Relaxed surfaces of Fe8Co7Cu (Pm-3m)

Miller indices refer to the conventional cell with roughly a = 5.7 Å. A slab's termination, or an adsorbate's site, needn't be the most stable one. Unless it was free, the lattice is the bulk crystal's, which may come from another functional.

A (110) slab (21 Co, 3 Cu and 24 Fe atoms, net moment 108.7 μB), relaxed in r2SCAN with the first 16 atoms held:
48
Lattice="5.6839 0 0 0 8.0383 0 0 0 24.1976" pbc="T T F"
Cu 0 0 11.089
Co 2.842 0 11.089
Fe 1.428 2.019 11.089
Fe 4.256 2.019 11.089
Co 0 4.019 11.089
Co 2.842 4.019 11.089
Fe 1.428 6.019 11.089
Fe 4.256 6.019 11.089
Fe 1.428 0 13.108
Fe 4.256 0 13.108
Co 0 2.01 13.099
Co 2.842 2.01 13.099
Fe 1.428 4.019 13.089
Fe 4.256 4.019 13.089
Co 0 6.029 13.099
Co 2.842 6.029 13.099
Fe 1.45 1.969 7.062
Fe 4.233 1.969 7.062
Cu 0 4.019 7.104
Fe 1.45 6.069 7.062
Fe 4.233 6.069 7.062
Co 0 0 7.178
Co 2.842 0 7.186
Co 2.842 4.019 7.152
Fe 1.424 0 9.071
Fe 4.26 0 9.071
Co 0 2.022 9.076
Co 2.842 2.007 9.086
Fe 1.437 4.019 9.077
Fe 4.247 4.019 9.077
Co 0 6.017 9.076
Co 2.842 6.031 9.086
Co 0 0 15.094
Co 2.842 0 15.105
Fe 1.429 2 15.123
Fe 4.255 2 15.123
Cu 0 4.019 15.131
Co 2.842 4.019 15.107
Fe 1.429 6.038 15.123
Fe 4.255 6.038 15.123
Co 0 2.019 17.006
Co 2.842 2.012 17.022
Co 0 6.019 17.006
Co 2.842 6.026 17.022
Fe 1.414 0 17.111
Fe 4.27 0 17.111
Fe 1.456 4.019 17.165
Fe 4.228 4.019 17.165

A (100) slab (14 Co, 2 Cu and 16 Fe atoms, net moment 73.6 μB), relaxed in r2SCAN with the first 16 atoms held:
32
Lattice="5.6839 0 0 0 5.6839 0 0 0 24.08" pbc="T T F"
Fe 1.428 1.428 9.898
Fe 4.256 1.428 9.898
Fe 1.428 4.256 9.898
Fe 4.256 4.256 9.898
Cu 0 0 11.326
Co 2.842 0 11.326
Co 0 2.842 11.326
Co 2.842 2.842 11.326
Fe 1.428 1.428 12.754
Fe 4.256 1.428 12.754
Fe 1.428 4.256 12.754
Fe 4.256 4.256 12.754
Co 0 0 14.168
Co 2.842 0 14.168
Co 0 2.842 14.168
Co 2.842 2.842 14.168
Fe 1.395 1.395 7.119
Fe 4.289 1.395 7.119
Fe 1.395 4.289 7.119
Fe 4.289 4.289 7.119
Co 2.842 2.842 8.442
Co 0 0 8.494
Co 2.842 0 8.469
Co 0 2.842 8.469
Fe 1.43 1.43 15.643
Fe 4.254 1.43 15.643
Fe 1.43 4.254 15.643
Fe 4.254 4.254 15.643
Co 2.842 0 16.916
Co 0 2.842 16.916
Co 2.842 2.842 16.902
Cu 0 0 17.031

A (210) slab (35 Co, 5 Cu and 40 Fe atoms, net moment 183.6 μB), relaxed in r2SCAN with the first 28 atoms held:
80
Lattice="5.6839 0 0 0 12.7097 0 0 0 26.8374" pbc="T T F"
Co 0 0 11.509
Co 2.842 0 11.509
Co 0 6.355 11.509
Co 2.842 6.355 11.509
Fe 1.428 8.252 12.142
Fe 4.256 8.252 12.142
Fe 1.428 1.903 12.154
Fe 4.256 1.903 12.154
Co 0 3.813 12.78
Co 2.842 3.813 12.78
Cu 0 10.168 12.78
Co 2.842 10.168 12.78
Fe 1.428 5.722 13.406
Fe 4.256 5.722 13.406
Fe 1.428 12.083 13.419
Fe 4.256 12.083 13.419
Co 0 1.271 14.051
Co 2.842 1.271 14.051
Co 0 7.626 14.051
Co 2.842 7.626 14.051
Fe 1.428 3.168 14.684
Fe 4.256 3.168 14.684
Fe 1.428 9.529 14.696
Fe 4.256 9.529 14.696
Cu 0 5.084 15.322
Co 2.842 5.084 15.322
Co 0 11.439 15.322
Co 2.842 11.439 15.322
Fe 1.413 12.104 7.175
Fe 4.271 12.104 7.175
Cu 0 7.542 7.723
Co 0 1.234 7.819
Co 2.842 1.227 7.808
Co 2.842 7.597 7.801
Fe 1.466 3.181 8.299
Fe 4.218 3.181 8.299
Fe 1.431 9.498 8.314
Fe 4.253 9.498 8.314
Co 0 5.067 9.001
Co 2.842 5.058 9.017
Co 0 11.399 8.969
Co 2.842 11.396 8.957
Fe 1.429 0.618 9.617
Fe 4.255 0.618 9.617
Fe 1.435 6.97 9.576
Fe 4.249 6.97 9.576
Co 2.842 2.543 10.244
Cu 0 2.552 10.215
Co 0 8.9 10.246
Co 2.842 8.899 10.248
Fe 1.426 4.467 10.846
Fe 4.258 4.467 10.846
Fe 1.43 10.801 10.868
Fe 4.254 10.801 10.868
Fe 1.43 0.626 15.986
Fe 4.254 0.626 15.986
Fe 1.43 7.009 15.953
Fe 4.254 7.009 15.953
Co 0 2.534 16.601
Co 2.842 2.544 16.597
Co 0 8.896 16.578
Co 2.842 8.896 16.591
Fe 1.429 4.463 17.223
Fe 4.255 4.463 17.223
Fe 1.428 10.804 17.252
Fe 4.256 10.804 17.252
Co 0 6.396 17.844
Cu 0 0.003 17.937
Co 2.842 0.01 17.854
Co 2.842 6.404 17.857
Fe 1.447 1.98 18.516
Fe 4.237 1.98 18.516
Fe 1.402 8.321 18.527
Fe 4.282 8.321 18.527
Co 0 3.892 19.033
Co 2.842 3.902 19.039
Co 0 10.182 19.008
Co 2.842 10.192 19.009
Fe 1.418 5.738 19.661
Fe 4.266 5.738 19.661

A (211) slab (35 Co, 5 Cu and 40 Fe atoms, net moment 182.5 μB), relaxed in r2SCAN with the first 32 atoms held:
80
Lattice="8.0383 0 0 0 9.8449 0 0 0 24.5989" pbc="T T F"
Fe 4.019 4.106 10.545
Co 0 1.641 10.556
Co 4.019 1.641 10.556
Fe 0 4.09 10.556
Cu 0 6.563 10.556
Co 4.019 6.563 10.556
Fe 0 9.036 10.556
Fe 4.019 9.02 10.568
Co 2.01 0 11.717
Co 6.029 0 11.717
Fe 2 2.457 11.711
Fe 6.038 2.457 11.711
Co 2.01 4.922 11.717
Co 6.029 4.922 11.717
Fe 2.019 7.388 11.722
Fe 6.019 7.388 11.722
Fe 0 0.824 12.866
Fe 4.019 0.809 12.877
Co 0 3.282 12.877
Cu 4.019 3.282 12.877
Fe 0 5.739 12.888
Fe 4.019 5.755 12.877
Co 0 8.204 12.877
Co 4.019 8.204 12.877
Co 2.01 1.641 14.037
Co 6.029 1.641 14.037
Fe 2 4.106 14.043
Fe 6.038 4.106 14.043
Co 2.01 6.563 14.037
Co 6.029 6.563 14.037
Fe 2.019 9.02 14.031
Fe 6.019 9.02 14.031
Co 2.022 1.618 7.242
Co 6.016 1.618 7.242
Fe 2.008 4.019 7.194
Fe 6.03 4.019 7.194
Co 2.004 6.523 7.236
Co 6.034 6.523 7.236
Fe 1.943 8.916 7.174
Fe 6.095 8.916 7.174
Cu 4.019 0.058 8.11
Fe 0 2.461 8.168
Fe 4.019 2.523 8.168
Co 4.019 4.925 8.237
Fe 0 7.392 8.165
Fe 4.019 7.386 8.181
Co 0 9.825 8.242
Co 0 4.914 8.261
Fe 2.008 0.822 9.403
Fe 6.03 0.822 9.403
Co 2.009 3.279 9.424
Co 6.029 3.279 9.424
Fe 2.023 5.737 9.395
Fe 6.015 5.737 9.395
Co 2.012 8.204 9.417
Co 6.026 8.204 9.417
Cu 0 0.004 15.179
Co 4.019 0.002 15.18
Fe 0 2.475 15.2
Fe 4.019 2.456 15.205
Co 0 4.925 15.186
Co 4.019 4.919 15.172
Fe 0 7.373 15.199
Fe 4.019 7.391 15.184
Co 1.999 8.22 16.35
Co 6.04 8.22 16.35
Fe 2.02 0.813 16.426
Fe 6.018 0.813 16.426
Co 2.008 3.285 16.356
Co 6.03 3.285 16.356
Fe 1.997 5.72 16.425
Fe 6.041 5.72 16.425
Co 0 1.693 17.343
Co 4.019 1.689 17.362
Fe 0 4.167 17.423
Fe 4.019 4.164 17.388
Co 0 6.591 17.357
Cu 4.019 6.672 17.442
Fe 4.019 9.126 17.421
Fe 0 9.082 17.492
